Relaxed structures from a DFT study of S on C's site at the double Shockley stacking fault (6,2) on (0001) in SiC (P63mc); 4H polytype

They can include metastable forms, forms that only their symmetry keeps from distorting, and reference structures, such as a clean host or a free molecule. Many lattices were held, and may come from another functional. Learned potentials proposed many of the starting structures, and made any amorphous part.

A periodic cell with the fault and a point defect at one site (143 C, 1 S and 144 Si atoms), relaxed in r2SCAN:
288
Lattice="9.2277 -5.3276 0 0 10.6552 0 -1.538 0.8879 30.1994" pbc="T T T"
Si 7.69 -2.665 0
Si 3.076 -0.002 0
Si 6.152 -0.001 -0.001
Si 1.538 2.662 0
Si 4.614 2.662 0
Si 7.69 2.662 -0.001
Si 0 5.326 0
Si 3.076 5.326 0
Si 6.152 5.326 -0.001
Si 1.538 7.99 -0.001
Si 4.614 7.99 -0.001
Si 0 10.654 0
C 4.616 -2.665 1.889
C 7.692 -2.665 1.89
C 0.002 -0.001 1.89
C 3.078 -0.002 1.89
C 6.154 -0.001 1.889
C 1.54 2.663 1.89
C 4.616 2.663 1.89
C 7.692 2.663 1.889
C 0.002 5.326 1.89
C 3.078 5.327 1.89
C 6.154 5.327 1.889
C 1.54 7.99 1.889
Si 7.692 -4.441 2.516
Si 3.078 -1.778 2.515
Si 6.153 -1.776 2.515
Si 1.54 0.887 2.515
Si 4.617 0.887 2.515
Si 7.691 0.887 2.515
Si 0.002 3.551 2.515
Si 3.079 3.551 2.515
Si 6.155 3.551 2.515
Si 1.54 6.215 2.515
Si 4.617 6.215 2.515
Si 0.002 8.877 2.515
C 7.693 -4.44 4.411
C 3.079 -1.779 4.41
C 6.153 -1.775 4.409
C 1.541 0.887 4.412
C 4.617 0.888 4.411
C 7.691 0.888 4.41
C 0.003 3.552 4.412
C 3.08 3.552 4.412
C 6.157 3.553 4.41
C 1.541 6.215 4.411
C 4.619 6.216 4.41
C 0.004 8.877 4.41
Si 4.617 -2.664 5.032
Si 7.689 -2.663 5.026
Si 3.08 -0.004 5.027
Si 6.155 0 5.032
Si 1.541 2.664 5.026
Si 4.621 2.665 5.026
Si 7.693 2.664 5.032
Si 0 5.33 5.027
Si 3.082 5.33 5.026
Si 6.156 5.328 5.033
Si 1.541 7.99 5.032
Si 0.003 10.651 5.027
C 4.618 -2.663 6.921
C 7.687 -2.66 6.915
C 3.081 -0.007 6.915
C 6.155 0.001 6.921
C 1.542 2.665 6.926
C 4.625 2.667 6.914
C 7.694 2.665 6.921
C -0.002 5.333 6.915
C 3.086 5.333 6.914
C 6.157 5.329 6.923
C 1.542 7.992 6.922
C 0.003 10.649 6.915
Si -0.016 1.765 7.52
Si 3.101 1.765 7.52
Si 1.543 4.464 7.52
Si 6.152 -3.551 7.554
Si 1.542 -0.89 7.552
Si 4.621 -0.89 7.554
Si 7.691 -0.886 7.552
Si 6.16 1.776 7.553
Si 4.621 4.442 7.552
Si 7.692 4.438 7.554
Si 0.003 7.109 7.554
Si 3.082 7.108 7.553
C 6.157 -3.548 9.448
C 1.543 -0.89 9.448
C 4.62 -0.887 9.448
C 7.692 -0.884 9.448
C -0.015 1.766 9.422
C 3.103 1.767 9.422
C 6.159 1.779 9.447
C 4.623 4.444 9.448
C 7.697 4.44 9.448
C 1.545 4.466 9.422
C 0.005 7.106 9.448
C 3.083 7.106 9.447
Si 1.544 2.666 9.782
Si 4.619 -2.662 10.081
Si 7.683 -2.655 10.075
Si 3.081 -0.013 10.075
Si 6.151 0.007 10.084
Si 4.635 2.673 10.075
Si 7.695 2.665 10.081
Si -0.008 5.337 10.075
Si 3.096 5.339 10.075
Si 6.164 5.333 10.084
Si 1.545 7.986 10.084
Si 0.006 10.643 10.075
C 4.619 -2.662 11.963
C 7.662 -2.666 11.964
C 3.101 -0.024 11.962
C 6.151 0.006 11.966
S 1.546 2.667 11.967
C 4.655 2.662 11.963
C 7.695 2.665 11.963
C 6.164 5.333 11.965
C -0.008 5.359 11.963
C 3.096 5.362 11.963
C 1.544 7.986 11.966
C -0.015 10.63 11.964
Si 6.125 -1.763 12.615
Si 4.622 0.885 12.614
Si 7.672 0.91 12.611
Si 6.189 3.567 12.612
Si 1.541 6.222 12.614
Si 4.647 6.238 12.612
Si 7.685 6.212 12.614
Si -0.002 8.848 12.615
Si 3.087 8.852 12.611
Si 1.543 0.603 12.706
Si -0.243 3.697 12.706
Si 3.333 3.699 12.708
C 7.692 -4.44 14.488
C 6.149 -1.773 14.49
C 1.54 0.873 14.519
C 4.617 0.889 14.487
C 7.688 0.892 14.49
C -0.01 3.56 14.519
C 3.092 3.56 14.518
C 6.16 3.555 14.491
C 1.541 6.216 14.487
C 4.621 6.22 14.491
C 0.002 8.874 14.49
C 3.08 8.875 14.49
Si 6.154 -3.545 15.125
Si 4.614 -0.891 15.125
Si 7.663 -0.875 15.146
Si -0.011 1.769 15.135
Si 3.089 1.772 15.129
Si 6.153 1.78 15.13
Si 7.698 4.437 15.125
Si 1.542 4.452 15.129
Si 4.638 4.453 15.146
Si -0.001 7.104 15.125
Si 3.081 7.101 15.13
Si 1.537 9.736 15.146
C 6.152 -3.553 17.005
C 4.611 -0.889 17.005
C 7.684 -0.887 17.015
C -0.001 1.774 17.005
C 3.075 1.773 17.005
C 6.15 1.775 17.005
C 1.537 4.438 17.004
C 4.619 4.441 17.015
C 7.69 4.439 17.005
C -0.001 7.099 17.005
C 3.075 7.1 17.005
C 1.537 9.759 17.015
Si 7.689 -2.666 17.634
Si 3.074 -0.004 17.638
Si 6.146 0.003 17.636
Si 1.535 2.66 17.631
Si 4.616 2.661 17.634
Si 7.686 2.66 17.632
Si -0.003 5.326 17.638
Si 3.076 5.329 17.634
Si 6.155 5.328 17.641
Si 1.538 7.983 17.636
Si 4.61 7.988 17.632
Si -0.001 10.653 17.634
C 7.686 -2.667 19.519
C 3.072 -0.003 19.519
C 6.146 -0.003 19.52
C 1.535 2.661 19.515
C 4.61 2.661 19.518
C 7.686 2.661 19.517
C -0.003 5.324 19.519
C 3.072 5.324 19.518
C 6.15 5.325 19.521
C 1.534 7.986 19.52
C 4.61 7.988 19.517
C -0.003 10.652 19.519
Si 6.147 -1.779 20.143
Si 1.535 0.885 20.139
Si 4.608 0.884 20.143
Si 7.686 0.885 20.139
Si -0.003 3.549 20.139
Si 3.071 3.548 20.142
Si 6.149 3.549 20.14
Si 1.533 6.211 20.143
Si 4.611 6.213 20.139
Si 7.686 6.212 20.143
Si -0.005 8.875 20.143
Si 3.073 8.876 20.139
C 6.147 -1.779 22.029
C 1.533 0.885 22.028
C 4.609 0.885 22.03
C 7.684 0.885 22.028
C -0.005 3.548 22.028
C 3.071 3.548 22.029
C 6.147 3.548 22.028
C 1.533 6.212 22.03
C 4.608 6.212 22.028
C 7.685 6.213 22.03
C -0.005 8.876 22.029
C 3.071 8.876 22.028
Si 4.609 -0.891 22.654
Si 7.685 -0.891 22.654
Si -0.005 1.773 22.656
Si 3.071 1.773 22.655
Si 6.147 1.773 22.656
Si 1.533 4.436 22.655
Si 4.609 4.436 22.654
Si 7.685 4.436 22.654
Si -0.005 7.1 22.654
Si 3.071 7.1 22.656
Si 6.147 7.1 22.654
Si 1.533 9.764 22.654
C 4.61 -0.891 24.55
C 7.686 -0.891 24.55
C 3.072 1.773 24.55
C 1.534 4.437 24.55
C 4.61 4.437 24.55
C 7.686 4.437 24.55
C -0.004 7.1 24.55
C 6.148 7.1 24.55
C 1.534 9.765 24.55
C -0.004 1.773 24.551
C 6.148 1.773 24.55
C 3.072 7.101 24.55
Si 6.148 -1.779 25.169
Si 1.534 0.885 25.169
Si 4.61 0.885 25.169
Si 7.686 0.885 25.169
Si -0.004 3.549 25.169
Si 3.072 3.549 25.169
Si 6.148 3.549 25.169
Si 1.534 6.213 25.169
Si 4.61 6.213 25.169
Si 7.686 6.213 25.169
Si -0.004 8.877 25.169
Si 3.072 8.877 25.169
C 6.15 -1.778 27.059
C 1.536 0.886 27.059
C 4.612 0.886 27.059
C 7.688 0.886 27.059
C -0.002 3.55 27.059
C 3.074 3.55 27.059
C 6.15 3.55 27.058
C 1.536 6.213 27.059
C 4.612 6.213 27.059
C 7.688 6.213 27.059
C -0.002 8.877 27.058
C 3.074 8.877 27.058
Si 7.688 -2.666 27.685
Si 3.074 -0.002 27.685
Si 6.15 -0.002 27.685
Si 1.536 2.662 27.685
Si 4.612 2.662 27.685
Si 7.688 2.662 27.685
Si -0.002 5.326 27.685
Si 3.074 5.326 27.685
Si 6.15 5.326 27.685
Si 1.536 7.989 27.685
Si 4.612 7.989 27.685
Si -0.002 10.653 27.685
C 7.69 -2.665 29.581
C 3.076 -0.002 29.58
C 6.152 -0.002 29.58
C 1.538 2.662 29.581
C 4.614 2.662 29.58
C 7.69 2.662 29.58
C 0 5.326 29.581
C 3.076 5.326 29.58
C 6.152 5.326 29.58
C 1.538 7.99 29.58
C 4.614 7.99 29.58
C 0 10.654 29.58

A periodic cell with the fault and a point defect at one site (143 C, 1 S and 144 Si atoms), relaxed in r2SCAN:
288
Lattice="9.2277 -5.3276 0 0 10.6552 0 -1.538 0.8879 30.1994" pbc="T T T"
Si 7.663 -2.657 0.01
Si 6.161 -0.004 0.019
Si 9.209 0.021 0.01
Si 7.72 2.671 0.01
Si 3.078 5.336 0.019
Si 6.174 5.349 0.01
Si 9.223 5.323 0.019
Si 1.531 7.963 0.01
Si 4.624 7.963 0.01
Si 3.078 -0.224 0.092
Si 1.346 2.775 0.092
Si 4.809 2.775 0.092
C 7.687 -2.661 1.904
C 3.079 -0.019 1.931
C 6.156 -0.001 1.907
C 1.524 2.673 1.931
C 4.633 2.672 1.931
C 7.698 2.666 1.905
C -0.003 5.33 1.905
C 3.079 5.329 1.906
C 6.16 5.33 1.905
C 1.541 7.984 1.904
C 4.616 7.985 1.904
C 0.001 10.654 1.907
Si 7.692 -4.436 2.542
Si 6.151 -1.779 2.542
Si 1.529 0.881 2.544
Si 4.628 0.881 2.545
Si 7.692 0.892 2.542
Si 3.079 3.564 2.544
Si 1.537 6.213 2.542
Si 4.62 6.213 2.542
Si 0.006 8.876 2.542
Si -0.021 3.565 2.562
Si 6.178 3.565 2.562
Si 3.079 8.852 2.562
C 7.693 -4.438 4.431
C 6.152 -1.776 4.431
C 1.541 0.888 4.428
C 4.616 0.888 4.428
C 7.691 0.89 4.431
C -0.003 3.554 4.44
C 3.078 3.551 4.428
C 6.16 3.554 4.44
C 1.539 6.213 4.431
C 4.618 6.213 4.431
C 0.005 8.879 4.431
C 3.078 8.872 4.44
Si 7.688 -2.664 5.062
Si 0.002 -0.001 5.058
Si 3.078 -0.002 5.059
Si 6.154 -0.001 5.058
Si 1.539 2.664 5.058
Si 4.617 2.664 5.058
Si 7.696 2.664 5.063
Si 0 5.331 5.062
Si 3.078 5.327 5.058
Si 6.156 5.331 5.063
Si 1.538 7.987 5.062
Si 4.618 7.987 5.062
C 4.616 -2.665 6.941
C 7.69 -2.664 6.941
C 0.002 0 6.938
C 3.077 0 6.937
C 6.152 0 6.938
C 1.539 2.664 6.937
C 4.615 2.664 6.937
C 7.692 2.664 6.941
C 0 5.329 6.941
C 3.077 5.327 6.938
C 6.154 5.329 6.941
C 1.538 7.99 6.941
Si 6.153 -3.552 7.576
Si 1.539 -0.888 7.573
Si 4.615 -0.888 7.573
Si 7.69 -0.887 7.574
Si 0.001 1.776 7.573
Si 3.077 1.776 7.572
Si 6.153 1.776 7.573
Si 1.539 4.44 7.573
Si 4.615 4.44 7.573
Si 7.691 4.44 7.574
Si 0.001 7.104 7.576
Si 3.077 7.103 7.574
C 6.152 -3.551 9.46
C 1.538 -0.888 9.458
C 4.614 -0.888 9.459
C 7.689 -0.887 9.459
C 0 1.776 9.458
C 3.076 1.776 9.457
C 6.152 1.776 9.458
C 1.538 4.44 9.459
C 4.614 4.44 9.459
C 7.69 4.44 9.459
C 0 7.104 9.46
C 3.076 7.103 9.459
Si 4.614 -2.664 10.087
Si 7.69 -2.663 10.088
Si 0.001 0 10.087
Si 3.076 0 10.086
Si 6.152 0 10.087
Si 1.538 2.664 10.086
Si 4.614 2.664 10.086
Si 7.69 2.664 10.087
Si 0 5.328 10.087
Si 3.076 5.327 10.087
Si 6.152 5.328 10.087
Si 1.538 7.991 10.088
C 4.614 -2.664 11.967
C 7.69 -2.664 11.967
C 0 0 11.966
C 3.076 0 11.966
C 6.152 0 11.967
C 1.538 2.664 11.966
C 4.614 2.664 11.966
C 7.69 2.664 11.967
C 0 5.328 11.967
C 3.076 5.328 11.967
C 6.152 5.328 11.967
C 1.538 7.992 11.967
Si 7.69 -4.44 12.596
Si 3.076 -1.776 12.596
Si 6.152 -1.776 12.596
Si 1.538 0.888 12.596
Si 4.614 0.888 12.596
Si 7.69 0.888 12.597
Si 0 3.552 12.596
Si 3.076 3.552 12.596
Si 6.152 3.552 12.596
Si 1.538 6.216 12.597
Si 4.614 6.216 12.597
Si 0 8.88 12.596
C 7.69 -4.439 14.477
C 3.076 -1.775 14.476
C 6.152 -1.775 14.476
C 1.538 0.889 14.475
C 4.614 0.888 14.476
C 7.69 0.889 14.477
C 0 3.552 14.476
C 3.076 3.552 14.475
C 6.152 3.552 14.476
C 1.538 6.216 14.477
C 4.614 6.216 14.477
C 0 8.88 14.476
Si 6.152 -3.551 15.106
Si 1.538 -0.887 15.104
Si 4.614 -0.887 15.106
Si 7.69 -0.888 15.105
Si 0 1.777 15.105
Si 3.076 1.777 15.105
Si 6.152 1.777 15.106
Si 1.538 4.44 15.105
Si 4.613 4.44 15.105
Si 7.69 4.44 15.106
Si 0 7.104 15.106
Si 3.076 7.104 15.106
C 6.151 -3.551 16.986
C 1.538 -0.886 16.984
C 4.614 -0.888 16.986
C 7.69 -0.888 16.984
C 0 1.776 16.985
C 3.076 1.776 16.985
C 6.152 1.776 16.986
C 1.538 4.44 16.986
C 4.613 4.44 16.984
C 7.689 4.44 16.986
C 0 7.105 16.986
C 3.076 7.105 16.986
Si 4.614 -2.663 17.616
Si 7.689 -2.663 17.614
Si 0 0.001 17.614
Si 3.076 0.001 17.614
Si 6.153 0 17.614
Si 1.538 2.664 17.614
Si 4.614 2.664 17.614
Si 7.689 2.665 17.616
Si 0 5.328 17.614
Si 3.076 5.328 17.614
Si 6.15 5.327 17.614
Si 1.538 7.994 17.614
C 4.613 -2.663 19.497
C 7.688 -2.663 19.494
C -0.002 0.001 19.494
C 3.076 0.001 19.494
C 6.155 -0.001 19.493
C 1.537 2.665 19.494
C 4.614 2.664 19.494
C 7.689 2.665 19.497
C -0.001 5.33 19.494
C 3.074 5.33 19.494
C 6.147 5.327 19.493
C 1.537 7.997 19.493
Si 3.075 -1.773 20.126
Si 6.151 -1.776 20.126
Si 1.537 0.888 20.123
Si 4.618 0.886 20.117
Si 7.69 0.889 20.126
Si -0.002 3.553 20.123
Si 3.075 3.553 20.123
Si 6.15 3.552 20.126
Si 1.537 6.223 20.117
Si 4.611 6.217 20.126
Si 7.683 6.214 20.118
Si -0.002 8.882 20.126
C 3.075 -1.773 22.009
C 6.151 -1.776 22.009
C 1.536 0.888 22.001
C 4.621 0.885 21.993
C 7.69 0.89 22.009
C -0.003 3.554 22.002
C 3.075 3.554 22.001
C 6.15 3.551 22.009
C 1.536 6.227 21.993
C 4.61 6.217 22.009
C 7.679 6.212 21.993
C -0.003 8.882 22.009
Si 1.536 -0.886 22.645
Si 4.614 -0.886 22.64
Si 7.688 -0.887 22.645
Si -0.012 1.771 22.624
Si 3.085 1.771 22.624
Si 6.151 1.775 22.64
Si 4.612 4.441 22.645
Si 7.686 4.442 22.64
Si 1.536 4.453 22.624
Si 0 7.106 22.64
Si 3.073 7.106 22.64
Si 6.15 7.103 22.64
C 1.537 -0.878 24.528
C 4.617 -0.89 24.538
C 7.697 -0.891 24.528
C -0.037 1.756 24.491
C 3.111 1.756 24.491
C 6.155 1.775 24.538
C 4.605 4.436 24.528
C 7.685 4.438 24.538
C 1.537 4.482 24.491
C -0.001 7.109 24.538
C 3.075 7.109 24.538
C 6.146 7.102 24.538
Si 4.616 0.887 25.146
Si 1.537 0.953 25.143
Si 0.055 3.521 25.143
Si 3.019 3.521 25.143
Si 1.537 6.219 25.146
Si 7.686 6.215 25.146
Si 3.069 -1.766 25.15
Si 6.161 -1.774 25.151
Si 7.694 0.88 25.151
Si 6.141 3.554 25.15
Si 4.608 6.207 25.15
Si 0.005 8.889 25.15
C 1.538 0.815 27.047
Si 1.538 2.665 26.972
C -0.064 3.59 27.047
C 3.14 3.589 27.047
C 7.696 -4.435 27.06
C 6.145 -1.772 27.053
C 4.608 0.892 27.06
C 7.683 0.893 27.053
C 6.159 3.555 27.053
C 1.538 6.209 27.06
C 4.62 6.221 27.053
C -0.001 8.872 27.053
C 3.077 8.872 27.053
Si 4.614 -2.663 27.661
Si 7.683 -2.651 27.671
Si 3.07 -0.012 27.67
Si 6.151 0.001 27.672
Si 4.621 2.676 27.67
Si 7.69 2.664 27.661
Si -0.014 5.329 27.671
Si 3.09 5.328 27.671
Si 6.154 5.329 27.672
Si 1.538 7.99 27.672
Si 0.007 10.644 27.671
S 1.54 2.664 29.508
C 4.615 -2.664 29.576
C 7.66 -2.667 29.592
C 3.096 -0.026 29.592
C 6.15 0.001 29.584
C 4.647 2.661 29.592
C 7.691 2.664 29.576
C 6.156 5.329 29.584
C -0.012 5.356 29.592
C 3.091 5.356 29.592
C 1.539 7.988 29.584
C -0.016 10.63 29.592

A periodic cell with the fault and a point defect at one site (143 C, 1 S and 144 Si atoms), relaxed in r2SCAN:
288
Lattice="9.2277 -5.3276 0 0 10.6552 0 -1.538 0.8879 30.1994" pbc="T T T"
Si 0.001 -0.001 0.014
Si 6.153 0 0.016
Si 7.728 2.665 0.017
Si 3.077 5.329 0.014
Si 6.186 5.361 0.017
Si 1.527 7.946 0.016
Si 4.633 7.958 0.017
Si 7.733 -2.61 0.053
Si 3.077 -0.242 0.096
Si 9.203 -0.063 0.053
Si 4.825 2.784 0.096
Si 0.996 2.978 0.242
C 7.646 -2.677 1.934
C 0.002 0.004 1.9
C 3.08 -0.023 1.924
C 6.152 0 1.901
C 4.636 2.672 1.924
C 7.692 2.674 1.902
C 3.073 5.325 1.9
C 6.155 5.328 1.902
C -0.01 5.373 1.933
C 1.54 7.99 1.902
C 4.607 7.985 1.902
C 1.56 2.651 1.972
Si 7.682 -4.433 2.545
Si 6.14 -1.784 2.548
Si 1.538 0.886 2.546
Si 4.622 0.883 2.54
Si 7.691 0.904 2.548
Si -0.026 3.567 2.477
Si 3.077 3.553 2.546
Si 1.528 6.22 2.545
Si 4.617 6.213 2.536
Si 0.004 8.878 2.536
Si 6.175 3.567 2.553
Si 3.075 8.852 2.553
C 7.691 -4.44 4.434
C 6.143 -1.769 4.436
C 1.536 0.884 4.432
C 4.609 0.891 4.426
C 7.68 0.894 4.436
C -0.012 3.56 4.418
C 3.079 3.557 4.432
C 6.155 3.556 4.436
C 1.54 6.216 4.434
C 4.615 6.216 4.428
C 0.001 8.878 4.428
C 3.074 8.875 4.436
Si 7.692 -2.656 5.048
Si 1.525 2.672 5.04
Si -0.005 5.323 5.048
Si 4.614 -2.664 5.058
Si 3.072 0.001 5.054
Si 6.147 0.003 5.058
Si 4.611 2.668 5.054
Si 7.691 2.665 5.058
Si 3.076 5.33 5.056
Si 6.154 5.333 5.057
Si 1.535 7.988 5.057
Si -0.001 10.655 5.056
C 4.611 -2.663 6.942
C 7.686 -2.662 6.938
C -0.002 0.001 6.941
C 3.074 0.001 6.938
C 6.148 0.003 6.942
C 1.535 2.666 6.932
C 4.613 2.666 6.938
C 7.688 2.667 6.942
C -0.003 5.331 6.938
C 3.075 5.33 6.941
C 6.15 5.33 6.941
C 1.536 7.993 6.941
Si 6.151 -3.549 7.57
Si 1.536 -0.886 7.569
Si 4.612 -0.886 7.57
Si 7.688 -0.886 7.567
Si -0.003 1.779 7.565
Si 3.072 1.779 7.565
Si 6.15 1.778 7.57
Si 1.534 4.441 7.565
Si 4.612 4.442 7.569
Si 7.688 4.442 7.571
Si -0.002 7.104 7.57
Si 3.074 7.105 7.571
C 6.15 -3.55 9.461
C 1.536 -0.886 9.461
C 4.612 -0.886 9.461
C 7.688 -0.886 9.46
C -0.002 1.778 9.458
C 3.074 1.778 9.458
C 6.15 1.778 9.461
C 1.536 4.441 9.458
C 4.612 4.441 9.46
C 7.688 4.442 9.461
C -0.002 7.105 9.461
C 3.074 7.105 9.461
Si 4.612 -2.662 10.083
Si 7.688 -2.662 10.082
Si -0.001 0.002 10.082
Si 3.074 0.002 10.082
Si 6.15 0.002 10.082
Si 1.536 2.666 10.081
Si 4.612 2.665 10.082
Si 7.688 2.666 10.083
Si -0.002 5.329 10.082
Si 3.074 5.329 10.082
Si 6.15 5.329 10.083
Si 1.536 7.993 10.083
C 4.613 -2.663 11.969
C 7.689 -2.662 11.969
C -0.001 0.001 11.969
C 3.075 0.001 11.969
C 6.151 0.001 11.969
C 1.537 2.665 11.968
C 4.613 2.665 11.969
C 7.689 2.665 11.969
C -0.001 5.329 11.969
C 3.075 5.329 11.969
C 6.151 5.329 11.969
C 1.537 7.993 11.969
Si 7.689 -4.438 12.593
Si 3.075 -1.775 12.593
Si 6.151 -1.775 12.593
Si 1.537 0.889 12.593
Si 4.613 0.889 12.593
Si 7.689 0.889 12.593
Si -0.001 3.553 12.592
Si 3.075 3.553 12.593
Si 6.151 3.553 12.593
Si 1.537 6.216 12.593
Si 4.613 6.217 12.593
Si -0.001 8.881 12.593
C 7.689 -4.439 14.48
C 3.075 -1.775 14.48
C 6.151 -1.775 14.48
C 1.537 0.889 14.48
C 4.613 0.889 14.48
C 7.689 0.889 14.48
C -0.001 3.553 14.48
C 3.075 3.553 14.48
C 6.151 3.553 14.48
C 1.537 6.216 14.48
C 4.613 6.217 14.48
C -0.001 8.88 14.48
Si 6.151 -3.551 15.104
Si 1.537 -0.887 15.103
Si 4.613 -0.887 15.104
Si 7.689 -0.887 15.104
Si 0 1.777 15.104
Si 3.075 1.777 15.103
Si 6.151 1.777 15.104
Si 1.537 4.44 15.104
Si 4.613 4.441 15.103
Si 7.689 4.441 15.104
Si -0.001 7.104 15.104
Si 3.075 7.104 15.104
C 6.151 -3.551 16.991
C 1.538 -0.887 16.991
C 4.614 -0.887 16.991
C 7.689 -0.887 16.991
C 0 1.777 16.991
C 3.076 1.777 16.991
C 6.152 1.777 16.991
C 1.537 4.44 16.991
C 4.614 4.441 16.991
C 7.689 4.44 16.991
C 0 7.104 16.991
C 3.076 7.104 16.991
Si 4.613 -2.663 17.614
Si 7.689 -2.663 17.614
Si 0 0.001 17.614
Si 3.076 0.001 17.614
Si 6.151 0.001 17.614
Si 1.538 2.664 17.614
Si 4.614 2.665 17.614
Si 7.689 2.665 17.614
Si 0 5.328 17.614
Si 3.075 5.328 17.614
Si 6.152 5.328 17.614
Si 1.538 7.992 17.614
C 4.613 -2.663 19.501
C 7.688 -2.663 19.502
C -0.001 0.001 19.501
C 3.076 0.001 19.501
C 6.151 0.001 19.501
C 1.537 2.665 19.502
C 4.614 2.665 19.501
C 7.689 2.665 19.501
C -0.001 5.329 19.501
C 3.075 5.329 19.501
C 6.151 5.329 19.501
C 1.537 7.993 19.501
Si 7.688 -4.439 20.124
Si 3.075 -1.775 20.124
Si 6.15 -1.775 20.125
Si 1.537 0.888 20.123
Si 4.613 0.889 20.124
Si 7.689 0.89 20.125
Si -0.002 3.553 20.124
Si 3.076 3.553 20.123
Si 6.151 3.553 20.124
Si 1.537 6.217 20.124
Si 4.613 6.217 20.124
Si -0.001 8.88 20.124
C 3.076 -1.776 22.01
C 6.149 -1.775 22.011
C 1.536 0.887 22.01
C 4.613 0.889 22.011
C 7.688 0.891 22.011
C -0.002 3.554 22.01
C 3.077 3.554 22.01
C 6.152 3.553 22.01
C 1.537 6.218 22.011
C 4.614 6.218 22.01
C 7.687 6.215 22.011
C -0.002 8.879 22.01
Si 6.151 -3.55 22.642
Si 4.612 -0.887 22.642
Si 7.685 -0.885 22.636
Si -0.003 1.776 22.635
Si 3.075 1.777 22.634
Si 6.151 1.778 22.642
Si 1.537 4.443 22.635
Si 4.617 4.443 22.636
Si 7.69 4.439 22.641
Si -0.001 7.104 22.642
Si 3.077 7.105 22.641
Si 1.537 9.763 22.636
C 6.154 -3.55 24.535
C 4.612 -0.887 24.535
C 7.681 -0.883 24.525
C -0.002 1.775 24.527
C 3.074 1.777 24.526
C 6.15 1.778 24.535
C 1.538 4.442 24.527
C 4.624 4.446 24.529
C 7.692 4.437 24.534
C 0 7.102 24.535
C 3.08 7.103 24.534
C 1.538 9.757 24.529
Si 1.537 0.873 25.128
Si -0.013 3.56 25.129
Si 3.089 3.561 25.128
Si 6.149 -1.774 25.162
Si 4.612 0.89 25.155
Si 7.687 0.89 25.162
Si 6.157 3.551 25.162
Si 1.542 6.219 25.156
Si 4.618 6.22 25.163
Si 7.689 6.211 25.156
Si -0.001 8.874 25.163
Si 3.079 8.876 25.162
C 6.155 -1.773 27.044
C 1.538 0.868 27.023
C 4.608 0.891 27.042
C 7.689 0.885 27.044
C -0.012 3.559 27.017
C 3.093 3.562 27.023
C 1.545 6.217 27.041
C 7.693 6.209 27.041
C 3.08 -1.778 27.05
C 6.156 3.55 27.05
C 4.621 6.218 27.051
C 0.002 8.873 27.051
Si 1.54 2.663 27.453
Si 4.623 -2.66 27.7
Si 7.685 -2.673 27.68
Si 3.084 -0.008 27.679
Si 6.147 0.004 27.684
Si 4.626 2.662 27.679
Si 7.691 2.655 27.7
Si 0.006 5.338 27.68
Si 3.083 5.34 27.679
Si 6.157 5.326 27.689
Si 1.542 7.988 27.689
Si -0.007 10.643 27.679
C 7.651 -2.71 29.544
C 0.021 5.386 29.543
C 4.631 -2.651 29.588
C 3.09 -0.029 29.579
C 6.111 0.025 29.554
C 7.687 2.644 29.588
S 1.483 2.696 29.613
C 4.646 2.667 29.579
C 6.161 5.325 29.582
C 3.102 5.356 29.579
C 1.546 7.985 29.582
C -0.01 10.619 29.579
